Relaxed surfaces of CuBi (Pmma)

Miller indices refer to the conventional cell with roughly a = 5.2 Å, b = 4.2 Å, c = 8.0 Å. A slab's termination, or an adsorbate's site, needn't be the most stable one. Unless it was free, the lattice is the bulk crystal's, which may come from another functional.

A (001) slab (8 Bi and 8 Cu atoms), relaxed in RPBE:
16
Lattice="4.2249 0 0 0 5.1673 0 0 0 27.6066" pbc="T T F"
Bi 0 3.875 6.86
Bi 2.112 1.292 7.345
Cu 2.112 3.875 8.797
Cu 0 0.002 9.435
Cu 0 2.582 9.435
Cu 2.112 1.292 10.094
Bi 2.112 3.875 11.555
Bi 0 1.292 12.034
Bi 0 3.875 15.573
Bi 2.112 1.292 16.052
Cu 2.112 3.875 17.512
Cu 0 2.585 18.171
Cu 0 5.166 18.171
Cu 2.112 1.292 18.81
Bi 2.112 3.875 20.262
Bi 0 1.292 20.746

A (001) slab with Cl added as an adsorbate (16 Bi, 1 Cl and 16 Cu atoms), relaxed in RPBE with the first 16 atoms held:
33
Lattice="4.2249 5.1673 0 -4.2249 5.1673 0 0 0 27.6066" pbc="T T F"
Bi 0 3.875 5.61
Bi 0 9.043 5.61
Bi -2.112 6.459 6.095
Bi 2.112 6.459 6.095
Cu -2.112 3.875 7.547
Cu 2.112 3.875 7.547
Cu 0 0.002 8.185
Cu 0 2.582 8.185
Cu 0 5.169 8.185
Cu 0 7.749 8.185
Cu -2.112 6.459 8.844
Cu 2.112 6.459 8.844
Bi -2.112 3.875 10.305
Bi 2.112 3.875 10.305
Bi 0 1.292 10.784
Bi 0 6.459 10.784
Bi -0.028 3.657 14.597
Bi -0.029 9.08 14.597
Bi 1.802 6.368 14.922
Bi -2.115 6.368 15.174
Cu -2.083 3.681 16.53
Cu 2.142 3.883 16.53
Cu 0.09 2.5 17.221
Cu -4.136 5.065 17.222
Cu -0.012 5.077 17.177
Cu -0.012 7.656 17.179
Cu 2.148 6.367 17.689
Cu -2.068 6.366 17.951
Bi -2.116 3.672 19.286
Bi 2.112 3.898 19.286
Bi -0.024 1.202 19.799
Bi -0.136 6.367 19.984
Cl -1.826 6.373 22.138

A (001) slab with Cl added as an adsorbate (16 Bi, 1 Cl and 16 Cu atoms), relaxed in RPBE with the first 16 atoms held:
33
Lattice="4.2249 5.1673 0 -4.2249 5.1673 0 0 0 27.6066" pbc="T T F"
Bi 0 3.875 5.61
Bi 0 9.043 5.61
Bi -2.112 6.459 6.095
Bi 2.112 6.459 6.095
Cu -2.112 3.875 7.547
Cu 2.112 3.875 7.547
Cu 0 0.002 8.185
Cu 0 2.582 8.185
Cu 0 5.169 8.185
Cu 0 7.749 8.185
Cu -2.112 6.459 8.844
Cu 2.112 6.459 8.844
Bi -2.112 3.875 10.305
Bi 2.112 3.875 10.305
Bi 0 1.292 10.784
Bi 0 6.459 10.784
Bi 0.022 3.875 14.472
Bi -0.022 9.043 14.472
Bi -2.112 6.391 14.95
Bi 2.112 6.528 14.95
Cu -2.112 3.875 16.409
Cu 2.112 3.875 16.462
Cu -0.017 2.582 17.049
Cu -4.208 5.169 17.049
Cu -0.017 5.169 17.049
Cu 0.017 7.749 17.049
Cu 2.112 6.412 17.716
Cu -2.112 6.506 17.716
Bi -2.112 3.875 19.16
Bi 2.112 3.875 19.542
Bi 0 1.292 19.644
Bi 0 6.459 19.644
Cl 2.112 3.875 22.191

A (001) slab (16 Bi and 16 Cu atoms), relaxed in RPBE with the first 16 atoms held:
32
Lattice="4.2249 5.1673 0 -4.2249 5.1673 0 0 0 27.6066" pbc="T T F"
Bi 0 3.875 5.61
Bi 0 9.043 5.61
Bi -2.112 6.459 6.095
Bi 2.112 6.459 6.095
Cu -2.112 3.875 7.547
Cu 2.112 3.875 7.547
Cu 0 0.002 8.185
Cu 0 2.582 8.185
Cu 0 5.169 8.185
Cu 0 7.749 8.185
Cu -2.112 6.459 8.844
Cu 2.112 6.459 8.844
Bi -2.112 3.875 10.305
Bi 2.112 3.875 10.305
Bi 0 1.292 10.784
Bi 0 6.459 10.784
Bi -0.071 3.872 14.414
Bi -0.071 9.016 14.414
Bi -2.192 6.443 14.854
Bi 2.057 6.443 14.851
Cu -2.187 3.857 16.354
Cu 2.038 3.861 16.354
Cu -0.074 2.568 16.993
Cu -0.076 5.148 16.999
Cu 4.151 5.15 16.993
Cu -0.076 7.736 16.999
Cu -2.187 6.442 17.623
Cu 2.038 6.442 17.621
Bi -2.176 3.858 19.117
Bi 2.049 3.858 19.117
Bi -0.07 1.275 19.559
Bi -0.068 6.442 19.56

A (001) slab with OH added as an adsorbate (16 Bi, 16 Cu, 1 H and 1 O atoms), relaxed in RPBE with the first 16 atoms held:
34
Lattice="4.2249 5.1673 0 -4.2249 5.1673 0 0 0 27.6066" pbc="T T F"
Bi 0 3.875 5.61
Bi 0 9.043 5.61
Bi -2.112 6.459 6.095
Bi 2.112 6.459 6.095
Cu -2.112 3.875 7.547
Cu 2.112 3.875 7.547
Cu 0 0.002 8.185
Cu 0 2.582 8.185
Cu 0 5.169 8.185
Cu 0 7.749 8.185
Cu -2.112 6.459 8.844
Cu 2.112 6.459 8.844
Bi -2.112 3.875 10.305
Bi 2.112 3.875 10.305
Bi 0 1.292 10.784
Bi 0 6.459 10.784
Bi -0.195 4.008 14.595
Bi -0.095 8.935 14.576
Bi -2.456 6.547 14.929
Bi 2.025 6.397 15.167
Cu 2.005 3.784 16.484
Cu -2.209 3.917 16.659
Cu -0.1 2.557 17.125
Cu 4.059 5.16 17.056
Cu -0.089 7.725 17.132
Cu -0.03 5.14 17.208
Cu -2.206 6.392 17.68
Cu 2.031 6.537 17.964
Bi 1.843 3.824 19.244
Bi 0.09 0.859 19.682
Bi -0.239 6.476 19.711
Bi -1.875 3.406 20.033
O -2.033 2.525 22.05
H -2.232 3.223 22.698

A (001) slab with OH added as an adsorbate (16 Bi, 16 Cu, 1 H and 1 O atoms), relaxed in RPBE with the first 16 atoms held:
34
Lattice="4.2249 5.1673 0 -4.2249 5.1673 0 0 0 27.6066" pbc="T T F"
Bi 0 3.875 5.61
Bi 0 9.043 5.61
Bi -2.112 6.459 6.095
Bi 2.112 6.459 6.095
Cu -2.112 3.875 7.547
Cu 2.112 3.875 7.547
Cu 0 0.002 8.185
Cu 0 2.582 8.185
Cu 0 5.169 8.185
Cu 0 7.749 8.185
Cu -2.112 6.459 8.844
Cu 2.112 6.459 8.844
Bi -2.112 3.875 10.305
Bi 2.112 3.875 10.305
Bi 0 1.292 10.784
Bi 0 6.459 10.784
Bi -0.37 4.067 14.567
Bi -0.37 8.851 14.567
Bi -2.836 6.459 14.859
Bi 1.818 6.459 15.168
Cu 1.83 3.756 16.489
Cu -2.395 3.995 16.489
Cu -0.332 2.578 17.128
Cu 3.893 5.173 17.128
Cu -0.204 5.151 17.207
Cu -0.204 7.767 17.207
Cu -2.383 6.459 17.621
Cu 1.857 6.459 17.97
Bi 1.758 3.773 19.239
Bi -2.467 3.978 19.239
Bi -0.4 6.459 19.741
Bi -0.532 1.292 20.053
O 2.189 6.459 21.722
H 2.647 6.459 22.581

A (001) slab with OH added as an adsorbate (16 Bi, 16 Cu, 1 H and 1 O atoms), relaxed in RPBE with the first 16 atoms held:
34
Lattice="4.2249 5.1673 0 -4.2249 5.1673 0 0 0 27.6066" pbc="T T F"
Bi 0 3.875 5.61
Bi 0 9.043 5.61
Bi -2.112 6.459 6.095
Bi 2.112 6.459 6.095
Cu -2.112 3.875 7.547
Cu 2.112 3.875 7.547
Cu 0 0.002 8.185
Cu 0 2.582 8.185
Cu 0 5.169 8.185
Cu 0 7.749 8.185
Cu -2.112 6.459 8.844
Cu 2.112 6.459 8.844
Bi -2.112 3.875 10.305
Bi 2.112 3.875 10.305
Bi 0 1.292 10.784
Bi 0 6.459 10.784
Bi 0 9.084 14.445
Bi 0 3.887 14.5
Bi -2.09 6.485 14.986
Bi 2.09 6.485 14.986
Cu -2.1 3.897 16.424
Cu 2.1 3.897 16.424
Cu 0 0.018 17.047
Cu 0 2.586 17.035
Cu 0 5.204 17.041
Cu 0 7.779 17.044
Cu -2.107 6.471 17.76
Cu 2.107 6.471 17.76
Bi -2.503 3.892 19.191
Bi 2.503 3.892 19.191
Bi 0 1.516 19.655
Bi 0 6.249 19.689
O 0 3.991 20.85
H 0 4.045 21.824

A (001) slab with H added as an adsorbate (16 Bi, 16 Cu and 1 H atoms), relaxed in RPBE with the first 16 atoms held:
33
Lattice="4.2249 5.1673 0 -4.2249 5.1673 0 0 0 27.6066" pbc="T T F"
Bi 0 3.875 5.61
Bi 0 9.043 5.61
Bi -2.112 6.459 6.095
Bi 2.112 6.459 6.095
Cu -2.112 3.875 7.547
Cu 2.112 3.875 7.547
Cu 0 0.002 8.185
Cu 0 2.582 8.185
Cu 0 5.169 8.185
Cu 0 7.749 8.185
Cu -2.112 6.459 8.844
Cu 2.112 6.459 8.844
Bi -2.112 3.875 10.305
Bi 2.112 3.875 10.305
Bi 0 1.292 10.784
Bi 0 6.459 10.784
Bi -0.303 3.702 14.164
Bi -0.274 8.836 14.295
Bi 1.81 6.219 14.73
Bi -2.444 6.31 14.734
Cu 1.834 3.68 16.206
Cu -2.434 3.676 16.257
Cu -0.271 2.32 16.703
Cu -0.275 5.029 16.718
Cu 3.911 4.961 16.927
Cu -0.316 7.558 16.926
H -1.115 3.669 17.298
Cu 1.794 6.249 17.531
Cu -2.432 6.273 17.535
Bi 1.898 3.68 19.015
Bi -2.94 3.682 19.134
Bi -0.393 1.36 19.432
Bi -0.39 5.999 19.433

A (001) slab with H added as an adsorbate (16 Bi, 16 Cu and 1 H atoms), relaxed in RPBE with the first 16 atoms held:
33
Lattice="4.2249 5.1673 0 -4.2249 5.1673 0 0 0 27.6066" pbc="T T F"
Bi 0 3.875 5.61
Bi 0 9.043 5.61
Bi -2.112 6.459 6.095
Bi 2.112 6.459 6.095
Cu -2.112 3.875 7.547
Cu 2.112 3.875 7.547
Cu 0 0.002 8.185
Cu 0 2.582 8.185
Cu 0 5.169 8.185
Cu 0 7.749 8.185
Cu -2.112 6.459 8.844
Cu 2.112 6.459 8.844
Bi -2.112 3.875 10.305
Bi 2.112 3.875 10.305
Bi 0 1.292 10.784
Bi 0 6.459 10.784
Bi -0.552 4.09 14.457
Bi -0.552 8.828 14.457
Bi 1.85 6.459 14.836
Bi -2.814 6.459 14.988
Cu -2.713 3.821 16.367
Cu 1.512 3.93 16.367
Cu -0.577 2.587 17.06
Cu -0.628 5.149 17.121
Cu 3.648 5.164 17.06
Cu -0.628 7.769 17.121
Cu 1.522 6.459 17.571
Cu -2.724 6.459 17.746
Bi -2.622 3.762 19.107
Bi 1.602 3.989 19.107
H -2.734 6.459 19.39
Bi -0.679 1.292 19.729
Bi -0.431 6.459 19.662

A (001) slab with CO added as an adsorbate (16 Bi, 1 C, 16 Cu and 1 O atoms), relaxed in RPBE with the first 16 atoms held:
34
Lattice="4.2249 5.1673 0 -4.2249 5.1673 0 0 0 27.6066" pbc="T T F"
Bi 0 3.875 5.61
Bi 0 9.043 5.61
Bi -2.112 6.459 6.095
Bi 2.112 6.459 6.095
Cu -2.112 3.875 7.547
Cu 2.112 3.875 7.547
Cu 0 0.002 8.185
Cu 0 2.582 8.185
Cu 0 5.169 8.185
Cu 0 7.749 8.185
Cu -2.112 6.459 8.844
Cu 2.112 6.459 8.844
Bi -2.112 3.875 10.305
Bi 2.112 3.875 10.305
Bi 0 1.292 10.784
Bi 0 6.459 10.784
Bi -0.424 3.875 14.373
Bi -0.424 9.043 14.375
Bi -2.534 6.458 14.814
Bi 1.691 6.46 14.814
Cu -2.534 3.875 16.315
Cu 1.694 3.875 16.316
Cu -0.42 2.583 16.946
Cu -0.42 5.168 16.946
Cu 3.806 5.164 16.967
Cu -0.419 7.754 16.967
Cu -2.532 6.46 17.584
Cu 1.693 6.459 17.584
Bi -2.575 3.875 19.079
Bi 1.737 3.875 19.08
Bi -0.42 1.334 19.52
Bi -0.42 6.417 19.52
C 0.525 9.043 23.771
O -0.589 9.043 24.012

A (001) slab (4 Bi and 4 Cu atoms), relaxed in RPBE:
8
Lattice="4.2249 0 0 0 5.1673 0 0 0 19.6438" pbc="T T F"
Bi 0 3.875 7.239
Bi 2.112 1.292 7.722
Cu 2.112 3.875 9.173
Cu 0 0 9.822
Cu 0 2.584 9.822
Cu 2.112 1.292 10.471
Bi 2.112 3.875 11.921
Bi 0 1.292 12.405

A (001) slab with H added as an adsorbate (8 Bi, 8 Cu and 1 H atoms), relaxed in RPBE with the first 10 atoms held:
17
Lattice="4.2249 5.1673 0 -4.2249 5.1673 0 0 0 19.6438" pbc="T T F"
Bi 0 3.875 5.989
Bi 0 9.043 5.989
Bi -2.112 6.459 6.472
Bi 2.112 6.459 6.472
Cu -2.112 3.875 7.923
Cu 2.112 3.875 7.923
Cu 0 0 8.572
Cu 0 2.584 8.572
Cu 0 5.167 8.572
Cu 0 7.751 8.572
Cu -2.112 6.46 9.218
Cu 2.113 6.457 9.18
Bi -2.105 3.76 10.654
Bi 2.105 3.989 10.655
H -2.12 6.455 10.849
Bi -0.115 1.285 11.215
Bi 0.114 6.465 11.212

A (001) slab with H added as an adsorbate (8 Bi, 8 Cu and 1 H atoms), relaxed in RPBE with the first 10 atoms held:
17
Lattice="4.2249 5.1673 0 -4.2249 5.1673 0 0 0 19.6438" pbc="T T F"
Bi 0 3.875 5.989
Bi 0 9.043 5.989
Bi -2.112 6.459 6.472
Bi 2.112 6.459 6.472
Cu -2.112 3.875 7.923
Cu 2.112 3.875 7.923
Cu 0 0 8.572
Cu 0 2.584 8.572
Cu 0 5.167 8.572
Cu 0 7.751 8.572
Cu -2.112 6.459 9.265
Cu 2.112 6.459 9.265
H 0 3.875 9.576
Bi -2.474 3.875 10.771
Bi 2.474 3.875 10.771
Bi 0 1.528 11.177
Bi 0 6.223 11.177

A (001) slab with H added as an adsorbate (8 Bi, 8 Cu and 1 H atoms), relaxed in RPBE with the first 10 atoms held:
17
Lattice="4.2249 5.1673 0 -4.2249 5.1673 0 0 0 19.6438" pbc="T T F"
Bi 0 3.875 5.989
Bi 0 9.043 5.989
Bi -2.112 6.459 6.472
Bi 2.112 6.459 6.472
Cu -2.112 3.875 7.923
Cu 2.112 3.875 7.923
Cu 0 0 8.572
Cu 0 2.584 8.572
Cu 0 5.167 8.572
Cu 0 7.751 8.572
Cu 2.122 6.459 9.184
Cu -2.137 6.459 9.28
Bi -2.04 3.794 10.685
Bi 2.185 3.957 10.685
Bi 0.075 6.459 11.138
Bi 0.384 1.292 11.542
H -2.458 6.459 12.862

A (001) slab with OH added as an adsorbate (8 Bi, 8 Cu, 1 H and 1 O atoms), relaxed in RPBE with the first 10 atoms held:
18
Lattice="4.2249 5.1673 0 -4.2249 5.1673 0 0 0 19.6438" pbc="T T F"
Bi 0 3.875 5.989
Bi 0 9.043 5.989
Bi -2.112 6.459 6.472
Bi 2.112 6.459 6.472
Cu -2.112 3.875 7.923
Cu 2.112 3.875 7.923
Cu 0 0 8.572
Cu 0 2.584 8.572
Cu 0 5.167 8.572
Cu 0 7.751 8.572
Cu -2.112 6.461 9.251
Cu 2.113 6.458 9.251
Bi -1.728 3.875 10.693
Bi 1.737 3.875 10.701
Bi 0.003 1.078 11.178
Bi 0.003 6.673 11.178
O -0.037 9.043 12.354
H -0.093 9.043 13.328
